Relaxed surfaces of Mg5Ta4O15 (P3c1)

Miller indices refer to the conventional cell with roughly a = 5.1 Å, c = 22.6 Å. A slab's termination, or an adsorbate's site, needn't be the most stable one. Unless it was free, the lattice is the bulk crystal's, which may come from another functional.

A (11-20) slab (30 Mg, 90 O and 24 Ta atoms), relaxed in r2SCAN with the first 48 atoms held:
144
Lattice="8.8873 0 0 0 22.7005 0 0 0 22.0591" pbc="T T F"
O 8.758 7.977 10.016
O 0.134 3.488 10.095
O 5.789 3.488 10.098
O 3.165 7.977 10.142
O 3.074 12.614 10.064
O 8.736 12.614 10.133
O 2.808 17.125 10.085
O 6.079 17.125 10.085
O 5.842 21.6 10.055
O 0.145 21.6 10.162
O 2.964 3.488 10.33
O 5.964 12.614 10.326
O 2.901 21.6 10.306
O 5.852 7.977 10.366
O 0 17.125 10.352
Mg 1.481 0.367 11.03
Ta 4.444 2.183 11.03
Mg 7.406 2.68 11.03
Ta 1.481 4.521 11.03
Mg 4.444 6.448 11.03
Ta 7.406 6.876 11.03
Mg 1.481 8.792 11.03
Ta 4.444 9.434 11.03
Mg 7.406 11.203 11.03
Mg 1.481 11.718 11.03
Ta 4.444 13.533 11.03
Mg 7.406 14.03 11.03
Ta 1.481 15.871 11.03
Mg 4.444 17.798 11.03
Ta 7.406 18.226 11.03
Mg 1.481 20.142 11.03
Ta 4.444 20.784 11.03
Mg 7.406 22.553 11.03
O 5.964 1.264 11.733
O 0 5.775 11.707
O 2.964 14.838 11.729
O 5.852 19.327 11.693
O 2.901 10.25 11.753
O 8.736 1.264 11.926
O 0.145 10.25 11.897
O 3.165 19.327 11.917
O 3.074 1.264 11.995
O 2.808 5.775 11.974
O 6.079 5.775 11.974
O 5.842 10.25 12.004
O 0.134 14.838 11.964
O 5.789 14.838 11.961
O 8.758 19.327 12.044
O 1.357 3.123 7.346
O 7.192 16.79 7.432
O 4.676 3.552 7.513
O 4.181 7.933 7.495
O 7.544 12.699 7.517
O 1.592 17.365 7.459
O 1.302 21.651 7.511
O 7.581 7.924 7.577
O 4.269 12.353 7.586
O 1.302 7.673 7.718
O 1.511 12.84 7.728
O 7.335 21.355 7.717
O 4.576 21.716 7.667
O 7.607 3.976 7.804
O 4.43 17.118 7.814
Mg 8.776 6.055 8.182
Mg 3.17 13.789 8.279
Mg 5.743 20.311 8.334
Mg 5.872 0.249 8.412
Mg 3.049 2.777 8.365
Mg 5.825 8.634 8.382
Mg 3.006 11.194 8.44
Mg 5.937 11.935 8.36
Mg 8.747 17.534 8.358
Mg 2.936 22.319 8.387
Ta 0.114 2.429 8.507
Ta 5.875 4.445 8.527
Ta 2.961 7.053 8.507
Ta 8.773 9.082 8.49
Ta 8.848 13.493 8.488
Ta 2.903 18.082 8.488
Ta 0.037 20.809 8.482
Ta 5.957 16.049 8.554
O 7.345 10.221 8.97
O 7.474 1.324 9.112
O 4.435 5.783 9.075
O 1.438 19.381 9.093
O 1.48 1.274 9.17
O 1.41 10.12 9.18
O 7.399 14.852 9.2
O 7.638 19.161 9.234
O 4.278 1.365 9.311
O 1.595 5.647 9.305
O 4.602 10.112 9.285
O 4.594 14.769 9.308
O 7.197 5.882 9.424
O 1.294 14.955 9.378
O 4.299 19.318 9.495
O 4.299 7.968 12.564
O 7.197 17.232 12.636
O 1.294 3.604 12.681
O 4.278 12.715 12.749
O 4.594 3.419 12.751
O 7.638 7.811 12.825
O 1.595 16.997 12.754
O 4.602 21.462 12.775
O 7.399 3.502 12.859
O 1.48 12.624 12.889
O 7.474 12.674 12.947
O 1.41 21.47 12.879
O 1.438 8.031 12.967
O 4.435 17.133 12.984
O 7.345 21.571 13.09
Ta 5.957 4.699 13.505
Ta 5.875 15.795 13.532
Ta 8.848 2.143 13.571
Ta 2.903 6.732 13.571
Ta 0.037 9.459 13.577
Mg 5.872 11.6 13.647
Ta 0.114 13.779 13.552
Ta 2.961 18.403 13.552
Ta 8.773 20.433 13.569
Mg 3.006 22.545 13.619
Mg 5.937 0.585 13.699
Mg 8.747 6.184 13.701
Mg 5.743 8.961 13.725
Mg 2.936 10.968 13.672
Mg 3.049 14.127 13.694
Mg 5.825 19.984 13.677
Mg 3.17 2.439 13.78
Mg 8.776 17.405 13.877
O 4.43 5.768 14.245
O 1.511 1.489 14.331
O 7.335 10.004 14.343
O 7.607 15.326 14.255
O 1.302 19.023 14.341
O 4.576 10.366 14.392
O 4.269 1.003 14.473
O 7.544 1.349 14.542
O 1.302 10.301 14.548
O 4.676 14.903 14.546
O 7.581 19.275 14.482
O 7.192 5.44 14.628
O 1.592 6.015 14.6
O 4.181 19.283 14.564
O 1.357 14.473 14.713

A (11-20) slab with OH added as an adsorbate (1 H, 30 Mg, 91 O and 24 Ta atoms, net moment 1 μB), relaxed in r2SCAN with the first 81 atoms held:
146
Lattice="8.8873 0 0 0 22.7005 0 0 0 22.0591" pbc="T T F"
O 1.357 3.123 6.096
O 4.181 7.933 6.245
O 7.192 16.79 6.182
O 1.592 17.365 6.209
O 4.676 3.552 6.263
O 7.581 7.924 6.327
O 4.269 12.353 6.336
O 7.544 12.699 6.267
O 1.302 21.651 6.261
O 4.576 21.716 6.417
O 1.302 7.673 6.468
O 1.511 12.84 6.478
O 7.335 21.355 6.467
O 7.607 3.976 6.554
O 4.43 17.118 6.564
Mg 8.776 6.055 6.932
Mg 3.17 13.789 7.029
Mg 3.049 2.777 7.115
Mg 5.825 8.634 7.132
Mg 5.937 11.935 7.11
Mg 8.747 17.534 7.108
Mg 5.743 20.311 7.084
Mg 2.936 22.319 7.137
Mg 5.872 0.249 7.162
Ta 8.773 9.082 7.24
Mg 3.006 11.194 7.19
Ta 8.848 13.493 7.238
Ta 2.903 18.082 7.238
Ta 0.037 20.809 7.232
Ta 0.114 2.429 7.257
Ta 5.875 4.445 7.277
Ta 2.961 7.053 7.257
Ta 5.957 16.049 7.304
O 7.345 10.221 7.72
O 4.435 5.783 7.825
O 1.438 19.381 7.843
O 1.48 1.274 7.92
O 7.474 1.324 7.862
O 1.41 10.12 7.93
O 7.399 14.852 7.95
O 4.602 10.112 8.035
O 7.638 19.161 7.984
O 4.278 1.365 8.061
O 1.595 5.647 8.055
O 4.594 14.769 8.058
O 1.294 14.955 8.128
O 7.197 5.882 8.174
O 4.299 19.318 8.245
O 0.134 3.488 8.845
O 5.789 3.488 8.848
O 8.758 7.977 8.766
O 3.074 12.614 8.814
O 2.808 17.125 8.835
O 6.079 17.125 8.835
O 5.842 21.6 8.805
O 3.165 7.977 8.892
O 8.736 12.614 8.883
O 0.145 21.6 8.912
O 2.964 3.488 9.08
O 5.852 7.977 9.116
O 5.964 12.614 9.076
O 0 17.125 9.102
O 2.901 21.6 9.056
Mg 1.481 0.367 9.78
Ta 4.444 2.183 9.78
Mg 7.406 2.68 9.78
Ta 1.481 4.521 9.78
Mg 4.444 6.448 9.78
Ta 7.406 6.876 9.78
Mg 1.481 8.792 9.78
Ta 4.444 9.434 9.78
Mg 7.406 11.203 9.78
Mg 1.481 11.718 9.78
Ta 4.444 13.533 9.78
Mg 7.406 14.03 9.78
Ta 1.481 15.871 9.78
Mg 4.444 17.798 9.78
Ta 7.406 18.226 9.78
Mg 1.481 20.142 9.78
Ta 4.444 20.784 9.78
Mg 7.406 22.553 9.78
O 6.001 1.269 10.385
O 8.866 5.762 10.437
O 2.855 10.246 10.409
O 2.988 14.854 10.443
O 5.822 19.298 10.427
O 0.139 10.257 10.513
O 8.731 1.271 10.555
O 6.036 5.73 10.646
O 5.785 14.873 10.586
O 3.09 19.33 10.633
O 8.713 19.441 10.649
O 3.074 1.24 10.697
O 2.812 5.765 10.671
O 5.884 10.242 10.668
O 0.112 14.88 10.729
O 4.293 7.979 11.331
O 1.334 3.582 11.443
O 7.466 12.634 11.408
O 7.267 17.218 11.433
O 4.585 3.402 11.486
O 4.25 12.689 11.483
O 1.651 17.034 11.497
O 4.579 21.472 11.547
O 1.344 21.638 11.495
O 7.414 3.489 11.616
O 7.599 7.821 11.587
O 1.388 7.969 11.626
O 7.332 21.697 11.605
O 4.449 17.177 11.674
O 1.499 12.569 11.787
Ta 5.954 4.691 12.21
Ta 0.054 9.448 12.21
Ta 5.767 15.795 12.195
Ta 8.716 20.51 12.214
Mg 5.956 0.436 12.303
Ta 8.821 2.072 12.25
Ta 2.9 6.722 12.282
Mg 5.875 11.676 12.277
Mg 8.882 16.32 12.344
Ta 2.866 18.46 12.297
Mg 2.911 22.543 12.316
Mg 3.041 2.517 12.411
Mg 8.749 6.197 12.446
Mg 5.82 8.968 12.418
Mg 2.932 11.049 12.354
Mg 2.873 14.204 12.352
Mg 5.753 19.919 12.445
Ta 8.855 13.481 12.552
O 4.404 5.728 12.946
O 7.408 15.06 12.932
O 1.495 1.458 13.045
O 4.61 10.379 13.03
O 1.364 19.367 12.974
O 4.262 1.059 13.077
O 7.395 10.049 13.053
O 7.513 1.282 13.205
O 1.369 10.153 13.209
O 1.153 14.833 13.176
O 4.533 14.907 13.174
O 7.16 5.48 13.329
O 1.595 6.041 13.341
O 4.167 19.199 13.339
O 7.489 19.751 13.348
H 8.23 11.546 14.136
O 8.47 12.484 14.099

A (11-20) slab with OH added as an adsorbate (1 H, 30 Mg, 91 O and 24 Ta atoms, net moment 0.5 μB), relaxed in r2SCAN with the first 81 atoms held:
146
Lattice="8.8873 0 0 0 22.7005 0 0 0 22.0591" pbc="T T F"
O 1.357 3.123 6.096
O 4.181 7.933 6.245
O 7.192 16.79 6.182
O 1.592 17.365 6.209
O 4.676 3.552 6.263
O 7.581 7.924 6.327
O 4.269 12.353 6.336
O 7.544 12.699 6.267
O 1.302 21.651 6.261
O 4.576 21.716 6.417
O 1.302 7.673 6.468
O 1.511 12.84 6.478
O 7.335 21.355 6.467
O 7.607 3.976 6.554
O 4.43 17.118 6.564
Mg 8.776 6.055 6.932
Mg 3.17 13.789 7.029
Mg 3.049 2.777 7.115
Mg 5.825 8.634 7.132
Mg 5.937 11.935 7.11
Mg 8.747 17.534 7.108
Mg 5.743 20.311 7.084
Mg 2.936 22.319 7.137
Mg 5.872 0.249 7.162
Ta 8.773 9.082 7.24
Mg 3.006 11.194 7.19
Ta 8.848 13.493 7.238
Ta 2.903 18.082 7.238
Ta 0.037 20.809 7.232
Ta 0.114 2.429 7.257
Ta 5.875 4.445 7.277
Ta 2.961 7.053 7.257
Ta 5.957 16.049 7.304
O 7.345 10.221 7.72
O 4.435 5.783 7.825
O 1.438 19.381 7.843
O 1.48 1.274 7.92
O 7.474 1.324 7.862
O 1.41 10.12 7.93
O 7.399 14.852 7.95
O 4.602 10.112 8.035
O 7.638 19.161 7.984
O 4.278 1.365 8.061
O 1.595 5.647 8.055
O 4.594 14.769 8.058
O 1.294 14.955 8.128
O 7.197 5.882 8.174
O 4.299 19.318 8.245
O 0.134 3.488 8.845
O 5.789 3.488 8.848
O 8.758 7.977 8.766
O 3.074 12.614 8.814
O 2.808 17.125 8.835
O 6.079 17.125 8.835
O 5.842 21.6 8.805
O 3.165 7.977 8.892
O 8.736 12.614 8.883
O 0.145 21.6 8.912
O 2.964 3.488 9.08
O 5.852 7.977 9.116
O 5.964 12.614 9.076
O 0 17.125 9.102
O 2.901 21.6 9.056
Mg 1.481 0.367 9.78
Ta 4.444 2.183 9.78
Mg 7.406 2.68 9.78
Ta 1.481 4.521 9.78
Mg 4.444 6.448 9.78
Ta 7.406 6.876 9.78
Mg 1.481 8.792 9.78
Ta 4.444 9.434 9.78
Mg 7.406 11.203 9.78
Mg 1.481 11.718 9.78
Ta 4.444 13.533 9.78
Mg 7.406 14.03 9.78
Ta 1.481 15.871 9.78
Mg 4.444 17.798 9.78
Ta 7.406 18.226 9.78
Mg 1.481 20.142 9.78
Ta 4.444 20.784 9.78
Mg 7.406 22.553 9.78
O 6.005 1.268 10.384
O 8.878 5.759 10.435
O 2.868 10.258 10.433
O 2.976 14.888 10.438
O 5.819 19.299 10.424
O 0.169 10.276 10.531
O 8.737 1.263 10.556
O 6.029 5.722 10.645
O 5.899 10.189 10.643
O 5.792 14.876 10.601
O 3.085 19.33 10.633
O 8.714 19.443 10.648
O 3.075 1.237 10.695
O 2.82 5.766 10.682
O 0.081 14.882 10.771
O 1.342 3.575 11.444
O 4.286 7.989 11.383
O 7.498 12.631 11.39
O 7.259 17.247 11.433
O 4.595 3.4 11.478
O 7.608 7.83 11.527
O 4.157 12.75 11.468
O 1.642 17.029 11.494
O 4.58 21.471 11.543
O 1.35 21.625 11.516
O 7.423 3.478 11.617
O 7.331 21.693 11.612
O 1.393 7.976 11.661
O 4.438 17.187 11.678
O 1.477 12.626 11.786
Ta 8.845 2.069 12.249
Ta 5.985 4.68 12.202
Ta 0.223 9.499 12.247
Ta 5.765 15.813 12.2
Ta 8.716 20.506 12.216
Mg 5.965 0.456 12.31
Ta 2.95 6.691 12.307
Mg 5.925 8.989 12.341
Mg 3.176 11.124 12.316
Ta 2.871 18.464 12.296
Mg 2.925 22.55 12.321
Mg 3.067 2.51 12.419
Mg 8.769 6.272 12.428
Ta 8.874 13.586 12.442
Mg 2.904 14.23 12.353
Mg 8.873 16.428 12.399
Mg 5.756 19.941 12.441
Mg 6.43 11.645 12.858
O 1.513 1.45 13.047
O 4.407 5.673 12.979
O 7.413 15.179 12.97
O 1.343 19.326 12.983
O 4.276 1.055 13.088
O 7.53 9.921 13.12
O 4.849 10.499 13.092
O 7.533 1.289 13.209
O 1.55 10.284 13.166
O 1.165 14.857 13.218
O 4.544 14.933 13.207
O 7.181 5.512 13.298
O 4.16 19.224 13.334
O 1.604 6.079 13.361
O 7.488 19.741 13.351
O 7.978 12.597 13.93
H 8.116 12.801 14.857

A (11-20) slab (30 Mg, 90 O and 24 Ta atoms), relaxed in r2SCAN with the first 81 atoms held:
144
Lattice="8.8873 0 0 0 22.7005 0 0 0 22.0591" pbc="T T F"
O 1.357 3.123 6.096
O 4.181 7.933 6.245
O 7.192 16.79 6.182
O 1.592 17.365 6.209
O 4.676 3.552 6.263
O 7.581 7.924 6.327
O 4.269 12.353 6.336
O 7.544 12.699 6.267
O 1.302 21.651 6.261
O 4.576 21.716 6.417
O 1.302 7.673 6.468
O 1.511 12.84 6.478
O 7.335 21.355 6.467
O 7.607 3.976 6.554
O 4.43 17.118 6.564
Mg 8.776 6.055 6.932
Mg 3.17 13.789 7.029
Mg 3.049 2.777 7.115
Mg 5.825 8.634 7.132
Mg 5.937 11.935 7.11
Mg 8.747 17.534 7.108
Mg 5.743 20.311 7.084
Mg 2.936 22.319 7.137
Mg 5.872 0.249 7.162
Ta 8.773 9.082 7.24
Mg 3.006 11.194 7.19
Ta 8.848 13.493 7.238
Ta 2.903 18.082 7.238
Ta 0.037 20.809 7.232
Ta 0.114 2.429 7.257
Ta 5.875 4.445 7.277
Ta 2.961 7.053 7.257
Ta 5.957 16.049 7.304
O 7.345 10.221 7.72
O 4.435 5.783 7.825
O 1.438 19.381 7.843
O 1.48 1.274 7.92
O 7.474 1.324 7.862
O 1.41 10.12 7.93
O 7.399 14.852 7.95
O 4.602 10.112 8.035
O 7.638 19.161 7.984
O 4.278 1.365 8.061
O 1.595 5.647 8.055
O 4.594 14.769 8.058
O 1.294 14.955 8.128
O 7.197 5.882 8.174
O 4.299 19.318 8.245
O 0.134 3.488 8.845
O 5.789 3.488 8.848
O 8.758 7.977 8.766
O 3.074 12.614 8.814
O 2.808 17.125 8.835
O 6.079 17.125 8.835
O 5.842 21.6 8.805
O 3.165 7.977 8.892
O 8.736 12.614 8.883
O 0.145 21.6 8.912
O 2.964 3.488 9.08
O 5.852 7.977 9.116
O 5.964 12.614 9.076
O 0 17.125 9.102
O 2.901 21.6 9.056
Mg 1.481 0.367 9.78
Ta 4.444 2.183 9.78
Mg 7.406 2.68 9.78
Ta 1.481 4.521 9.78
Mg 4.444 6.448 9.78
Ta 7.406 6.876 9.78
Mg 1.481 8.792 9.78
Ta 4.444 9.434 9.78
Mg 7.406 11.203 9.78
Mg 1.481 11.718 9.78
Ta 4.444 13.533 9.78
Mg 7.406 14.03 9.78
Ta 1.481 15.871 9.78
Mg 4.444 17.798 9.78
Ta 7.406 18.226 9.78
Mg 1.481 20.142 9.78
Ta 4.444 20.784 9.78
Mg 7.406 22.553 9.78
O 6.011 1.266 10.393
O 8.875 5.786 10.437
O 2.849 10.263 10.407
O 5.812 19.269 10.441
O 0.132 10.303 10.521
O 2.977 14.843 10.45
O 8.752 1.228 10.57
O 6.036 5.726 10.642
O 5.881 10.27 10.648
O 5.823 14.887 10.624
O 3.052 19.294 10.64
O 8.714 19.439 10.637
O 3.083 1.212 10.684
O 2.8 5.78 10.673
O 0.074 14.811 10.697
O 4.291 7.976 11.311
O 1.286 3.597 11.43
O 1.668 16.914 11.446
O 4.592 3.394 11.507
O 4.273 12.725 11.505
O 7.301 17.256 11.464
O 4.584 21.427 11.541
O 7.408 3.482 11.609
O 7.596 7.839 11.576
O 7.465 12.685 11.638
O 7.365 21.655 11.628
O 1.395 8.038 11.685
O 4.443 17.181 11.742
O 1.511 12.67 11.772
O 1.406 21.428 11.776
Ta 8.874 2.083 12.246
Ta 5.969 4.685 12.204
Ta 0.035 9.508 12.23
Ta 5.849 15.832 12.216
Ta 8.66 20.447 12.248
Ta 2.906 6.724 12.289
Mg 5.866 11.595 12.337
Ta 0.065 13.788 12.287
Ta 2.846 18.409 12.289
Mg 5.954 0.538 12.372
Mg 8.746 6.231 12.443
Mg 5.789 8.942 12.428
Mg 2.958 10.997 12.361
Mg 3.003 14.216 12.4
Mg 2.989 22.504 12.421
Mg 3.19 2.399 12.518
Mg 5.681 19.952 12.482
Mg 0.07 16.859 12.665
O 4.411 5.747 12.944
O 1.531 1.446 13.03
O 7.346 10.071 13.014
O 7.543 15.242 13.01
O 1.12 18.81 13.017
O 4.585 10.334 13.054
O 4.3 0.974 13.185
O 7.568 1.304 13.218
O 1.302 10.327 13.212
O 4.657 14.929 13.231
O 7.165 5.488 13.324
O 1.59 6.046 13.334
O 1.255 14.878 13.258
O 4.019 19.297 13.347
O 7.414 19.677 13.376

A (11-20) slab (30 Mg, 90 O and 24 Ta atoms), relaxed in HSE06+D4 with the first 81 atoms held:
144
Lattice="8.8873 0 0 0 22.7005 0 0 0 22.0591" pbc="T T F"
O 1.357 3.123 6.096
O 4.181 7.933 6.245
O 7.192 16.79 6.182
O 1.592 17.365 6.209
O 4.676 3.552 6.263
O 7.581 7.924 6.327
O 4.269 12.353 6.336
O 7.544 12.699 6.267
O 1.302 21.651 6.261
O 4.576 21.716 6.417
O 1.302 7.673 6.468
O 1.511 12.84 6.478
O 7.335 21.355 6.467
O 7.607 3.976 6.554
O 4.43 17.118 6.564
Mg 8.776 6.055 6.932
Mg 3.17 13.789 7.029
Mg 3.049 2.777 7.115
Mg 5.825 8.634 7.132
Mg 5.937 11.935 7.11
Mg 8.747 17.534 7.108
Mg 5.743 20.311 7.084
Mg 2.936 22.319 7.137
Mg 5.872 0.249 7.162
Ta 8.773 9.082 7.24
Mg 3.006 11.194 7.19
Ta 8.848 13.493 7.238
Ta 2.903 18.082 7.238
Ta 0.037 20.809 7.232
Ta 0.114 2.429 7.257
Ta 5.875 4.445 7.277
Ta 2.961 7.053 7.257
Ta 5.957 16.049 7.304
O 7.345 10.221 7.72
O 4.435 5.783 7.825
O 1.438 19.381 7.843
O 1.48 1.274 7.92
O 7.474 1.324 7.862
O 1.41 10.12 7.93
O 7.399 14.852 7.95
O 4.602 10.112 8.035
O 7.638 19.161 7.984
O 4.278 1.365 8.061
O 1.595 5.647 8.055
O 4.594 14.769 8.058
O 1.294 14.955 8.128
O 7.197 5.882 8.174
O 4.299 19.318 8.245
O 0.134 3.488 8.845
O 5.789 3.488 8.848
O 8.758 7.977 8.766
O 3.074 12.614 8.814
O 2.808 17.125 8.835
O 6.079 17.125 8.835
O 5.842 21.6 8.805
O 3.165 7.977 8.892
O 8.736 12.614 8.883
O 0.145 21.6 8.912
O 2.964 3.488 9.08
O 5.852 7.977 9.116
O 5.964 12.614 9.076
O 0 17.125 9.102
O 2.901 21.6 9.056
Mg 1.481 0.367 9.78
Ta 4.444 2.183 9.78
Mg 7.406 2.68 9.78
Ta 1.481 4.521 9.78
Mg 4.444 6.448 9.78
Ta 7.406 6.876 9.78
Mg 1.481 8.792 9.78
Ta 4.444 9.434 9.78
Mg 7.406 11.203 9.78
Mg 1.481 11.718 9.78
Ta 4.444 13.533 9.78
Mg 7.406 14.03 9.78
Ta 1.481 15.871 9.78
Mg 4.444 17.798 9.78
Ta 7.406 18.226 9.78
Mg 1.481 20.142 9.78
Ta 4.444 20.784 9.78
Mg 7.406 22.553 9.78
O 6.007 1.267 10.389
O 8.874 5.785 10.421
O 2.852 10.254 10.395
O 2.982 14.852 10.447
O 5.807 19.274 10.422
O 0.117 10.284 10.512
O 8.753 1.232 10.567
O 6.035 5.728 10.632
O 5.878 10.271 10.642
O 5.833 14.875 10.623
O 3.046 19.277 10.637
O 8.71 19.443 10.63
O 3.091 1.207 10.68
O 2.796 5.784 10.658
O 0.088 14.811 10.683
O 4.289 7.978 11.306
O 1.253 3.615 11.42
O 7.247 17.301 11.449
O 4.593 3.378 11.517
O 4.272 12.733 11.5
O 1.636 16.864 11.504
O 4.579 21.391 11.54
O 7.396 3.48 11.598
O 7.618 7.818 11.561
O 1.486 12.63 11.632
O 7.371 21.674 11.628
O 1.417 8.054 11.675
O 7.464 12.68 11.702
O 4.439 17.159 11.721
O 1.404 21.432 11.754
Ta 8.878 2.098 12.231
Ta 5.958 4.685 12.187
Ta 0.034 9.498 12.217
Ta 5.872 15.824 12.207
Ta 8.659 20.468 12.224
Ta 2.896 6.729 12.267
Mg 2.949 10.977 12.335
Mg 5.863 11.595 12.335
Ta 0.112 13.753 12.259
Ta 2.844 18.374 12.27
Mg 5.976 0.56 12.371
Mg 8.734 6.192 12.426
Mg 5.777 8.951 12.417
Mg 3.047 14.186 12.407
Mg 3.009 22.482 12.38
Mg 3.218 2.364 12.53
Mg 5.665 19.904 12.46
Mg 8.862 17.038 12.616
O 4.404 5.751 12.911
O 1.536 1.47 13.01
O 7.345 10.029 13.007
O 4.579 10.34 13.034
O 7.603 15.332 12.961
O 1.12 18.835 12.977
O 4.31 0.932 13.177
O 7.581 1.325 13.212
O 1.291 10.34 13.183
O 4.698 14.925 13.228
O 7.153 5.467 13.31
O 1.582 6.053 13.304
O 4.012 19.244 13.335
O 7.418 19.631 13.312
O 1.327 14.588 13.368

A (11-20) slab with OH added as an adsorbate (1 H, 30 Mg, 91 O and 24 Ta atoms, net moment 1 μB), relaxed in HSE06+D4 with the first 81 atoms held:
146
Lattice="8.8873 0 0 0 22.7005 0 0 0 22.0591" pbc="T T F"
O 1.357 3.123 6.096
O 4.181 7.933 6.245
O 7.192 16.79 6.182
O 1.592 17.365 6.209
O 4.676 3.552 6.263
O 7.581 7.924 6.327
O 4.269 12.353 6.336
O 7.544 12.699 6.267
O 1.302 21.651 6.261
O 4.576 21.716 6.417
O 1.302 7.673 6.468
O 1.511 12.84 6.478
O 7.335 21.355 6.467
O 7.607 3.976 6.554
O 4.43 17.118 6.564
Mg 8.776 6.055 6.932
Mg 3.17 13.789 7.029
Mg 3.049 2.777 7.115
Mg 5.825 8.634 7.132
Mg 5.937 11.935 7.11
Mg 8.747 17.534 7.108
Mg 5.743 20.311 7.084
Mg 2.936 22.319 7.137
Mg 5.872 0.249 7.162
Ta 8.773 9.082 7.24
Mg 3.006 11.194 7.19
Ta 8.848 13.493 7.238
Ta 2.903 18.082 7.238
Ta 0.037 20.809 7.232
Ta 0.114 2.429 7.257
Ta 5.875 4.445 7.277
Ta 2.961 7.053 7.257
Ta 5.957 16.049 7.304
O 7.345 10.221 7.72
O 4.435 5.783 7.825
O 1.438 19.381 7.843
O 1.48 1.274 7.92
O 7.474 1.324 7.862
O 1.41 10.12 7.93
O 7.399 14.852 7.95
O 4.602 10.112 8.035
O 7.638 19.161 7.984
O 4.278 1.365 8.061
O 1.595 5.647 8.055
O 4.594 14.769 8.058
O 1.294 14.955 8.128
O 7.197 5.882 8.174
O 4.299 19.318 8.245
O 0.134 3.488 8.845
O 5.789 3.488 8.848
O 8.758 7.977 8.766
O 3.074 12.614 8.814
O 2.808 17.125 8.835
O 6.079 17.125 8.835
O 5.842 21.6 8.805
O 3.165 7.977 8.892
O 8.736 12.614 8.883
O 0.145 21.6 8.912
O 2.964 3.488 9.08
O 5.852 7.977 9.116
O 5.964 12.614 9.076
O 0 17.125 9.102
O 2.901 21.6 9.056
Mg 1.481 0.367 9.78
Ta 4.444 2.183 9.78
Mg 7.406 2.68 9.78
Ta 1.481 4.521 9.78
Mg 4.444 6.448 9.78
Ta 7.406 6.876 9.78
Mg 1.481 8.792 9.78
Ta 4.444 9.434 9.78
Mg 7.406 11.203 9.78
Mg 1.481 11.718 9.78
Ta 4.444 13.533 9.78
Mg 7.406 14.03 9.78
Ta 1.481 15.871 9.78
Mg 4.444 17.798 9.78
Ta 7.406 18.226 9.78
Mg 1.481 20.142 9.78
Ta 4.444 20.784 9.78
Mg 7.406 22.553 9.78
O 5.99 1.265 10.388
O 8.865 5.734 10.421
O 2.856 10.237 10.405
O 2.979 14.867 10.442
O 5.816 19.305 10.426
O 0.13 10.244 10.518
O 8.727 1.274 10.563
O 6.035 5.721 10.641
O 5.78 14.882 10.58
O 3.09 19.349 10.644
O 8.714 19.436 10.644
O 3.089 1.236 10.744
O 2.816 5.751 10.663
O 5.885 10.235 10.659
O 0.11 14.884 10.726
O 4.293 7.97 11.343
O 1.313 3.576 11.437
O 7.449 12.636 11.41
O 7.256 17.234 11.432
O 4.574 3.377 11.5
O 4.231 12.725 11.479
O 1.642 17.038 11.505
O 1.322 21.64 11.489
O 7.4 3.459 11.631
O 7.652 7.776 11.565
O 1.419 7.959 11.603
O 4.583 21.493 11.561
O 7.362 21.698 11.565
O 4.45 17.21 11.676
O 1.483 12.553 11.78
Mg 6.004 0.334 12.224
Ta 5.926 4.7 12.204
Ta 0.041 9.419 12.2
Mg 5.813 11.709 12.247
Ta 5.761 15.798 12.183
Ta 8.708 20.493 12.201
Ta 8.774 2.06 12.254
Mg 2.916 2.618 12.314
Ta 2.885 6.733 12.255
Mg 2.867 14.199 12.338
Mg 8.869 16.296 12.32
Ta 2.849 18.452 12.285
Mg 2.866 22.528 12.257
Mg 8.744 6.151 12.424
Mg 2.923 11.019 12.367
Mg 5.717 19.818 12.436
Mg 5.75 9.042 12.455
Ta 8.852 13.463 12.532
O 4.396 5.713 12.924
O 7.39 15.067 12.913
O 4.263 1.094 13.027
O 1.482 1.489 13.043
O 4.595 10.437 13.047
O 1.347 19.375 12.955
O 7.398 9.984 13.06
O 7.485 1.229 13.192
O 1.358 10.109 13.195
O 1.138 14.816 13.157
O 4.515 14.937 13.154
O 7.155 5.442 13.312
O 1.592 6.026 13.309
O 7.453 19.775 13.323
O 4.121 19.194 13.356
H 8.19 11.539 14.113
O 8.46 12.467 14.072
